Relaxed structures from a DFT study of C on O's site next to interstitial F in HfO2 (P21/c); on the O site with 3 Hf at a mean 2.08 Å

They can include metastable forms, forms that only their symmetry keeps from distorting, and reference structures, such as a clean host or a free molecule. Many lattices were held, and may come from another functional. Learned potentials proposed many of the starting structures, and made any amorphous part.

A supercell with the defect (1 C, 1 F, 48 Hf and 95 O atoms, net moment 1 μB), relaxed in HSE06:
145
Lattice="-4.2489 10.3633 -5.2169 4.2489 10.3633 5.2169 11.0918 -5.1816 -5.2374" pbc="T T T"
Hf 7.75 5.419 -8.953
O 6.17 6.508 -7.953
O 6.675 9.019 -7.751
O 6.65 3.848 -7.737
O 8.485 6.05 -7.057
O 8.469 0.871 -7.041
O 3.357 6.033 -7.015
O 8.478 11.232 -7.049
Hf 5.102 10.14 -6.765
Hf 5.086 4.948 -6.737
Hf 7.302 2.392 -6.316
Hf 2.207 7.546 -6.303
Hf 7.306 7.547 -6.325
O 9.039 3.46 -6.052
O 9.016 -1.72 -6.037
O 3.904 3.435 -6.009
O -1.122 8.529 -6.049
O 3.921 8.636 -6.042
O 9.023 8.642 -6.039
O 10.845 1.248 -5.352
O 10.857 6.436 -5.353
O 0.592 11.618 -5.362
O 10.848 -3.918 -5.346
O 5.762 1.266 -5.344
O 0.644 6.411 -5.329
O 5.728 6.452 -5.342
O 5.74 11.621 -5.341
O 10.857 11.613 -5.35
O 6.257 3.959 -5.128
O 1.117 9.123 -5.12
O 6.227 9.109 -5.127
O 8.065 1.73 -4.433
O 8.051 6.895 -4.443
O 2.898 6.981 -4.398
O 2.918 12.09 -4.427
O 8.05 12.073 -4.435
O -2.209 12.162 -4.398
Hf 9.788 -2.393 -4.168
Hf 9.773 2.815 -4.154
Hf 9.761 7.989 -4.151
Hf 4.644 13.175 -4.162
Hf 4.65 2.802 -4.089
Hf -0.458 7.975 -4.137
Hf 4.656 7.999 -4.147
Hf -0.469 13.181 -4.138
Hf 9.763 13.171 -4.145
Hf 6.916 0.221 -3.717
Hf 11.985 0.205 -3.72
Hf 1.791 5.402 -3.706
Hf 6.872 5.404 -3.708
Hf 11.987 5.396 -3.708
Hf 1.759 10.586 -3.69
Hf 6.875 10.577 -3.708
Hf 11.979 10.576 -3.704
Hf 6.874 15.769 -3.704
O 3.604 4.522 -3.518
O 8.618 -0.879 -3.43
O 8.595 4.319 -3.426
O -1.617 9.514 -3.449
O 3.488 9.519 -3.421
O 8.583 9.481 -3.41
O 3.48 14.678 -3.421
O 8.578 14.663 -3.409
C 2.812 1.973 -3.176
O 5.402 1.284 -2.726
O 10.429 1.332 -2.743
O 0.191 6.521 -2.724
O 5.332 6.548 -2.72
O 10.417 6.522 -2.739
O 0.2 11.706 -2.729
O 5.299 11.709 -2.733
O 10.412 11.7 -2.738
O 5.303 16.879 -2.729
O 5.776 -1.347 -2.495
O 5.798 3.836 -2.49
O 10.897 3.845 -2.514
O 0.641 3.865 -2.517
O 0.676 9.033 -2.507
O 5.786 9.045 -2.506
O 10.889 9.035 -2.499
O 0.672 14.207 -2.492
O 5.782 14.211 -2.516
O 7.656 0.866 -1.812
O 2.484 6.033 -1.799
O 12.698 6.035 -1.804
O 7.625 6.067 -1.811
O 2.501 11.237 -1.805
O 7.616 11.252 -1.836
O 2.485 16.377 -1.798
Hf 4.227 4.984 -1.553
Hf 4.28 -0.264 -1.514
Hf -0.908 4.971 -1.534
Hf 9.335 4.974 -1.542
Hf 4.213 10.144 -1.532
Hf -0.892 10.151 -1.537
Hf 9.332 10.164 -1.529
Hf -0.897 15.33 -1.526
Hf 4.217 15.329 -1.532
F 2.2 0.423 -1.27
Hf 1.352 2.413 -1.157
Hf 6.421 12.755 -1.154
Hf 6.448 2.364 -1.101
Hf 11.55 2.368 -1.1
Hf 1.312 7.553 -1.095
Hf 6.439 7.565 -1.089
Hf 11.543 7.562 -1.088
Hf 1.328 12.741 -1.076
Hf 1.338 17.901 -1.076
O 3.053 3.47 -0.821
O 8.161 3.461 -0.819
O 13.256 3.452 -0.807
O 3.034 8.634 -0.82
O 8.135 8.682 -0.771
O 3.066 13.812 -0.797
O 4.873 6.437 -0.125
O 9.974 6.454 -0.117
O 4.89 11.626 -0.092
O 0.264 3.911 0.066
O 5.356 3.922 0.107
O 10.464 3.936 0.1
O 0.245 9.107 0.109
O 5.323 9.098 0.088
O 10.454 9.11 0.116
O 0.238 14.283 0.121
O 5.393 14.259 0.109
O 0.233 19.463 0.113
O 7.279 11.893 0.686
O 2.052 6.902 0.794
O 7.168 6.916 0.811
O 12.298 6.902 0.795
O 2.074 12.081 0.81
O 2.061 17.272 0.816
Hf 3.76 7.965 1.071
Hf 8.876 8.004 1.09
Hf 3.799 13.163 1.085
Hf 6 5.386 1.517
Hf 5.884 10.504 1.579
O 2.63 4.339 1.796
O 2.609 9.487 1.81
O 2.602 14.672 1.797
O 7.666 9.505 1.896
O 4.443 6.507 2.49
O 4.368 11.648 2.544
O 4.893 8.995 2.718
Hf 3.327 10.146 3.722
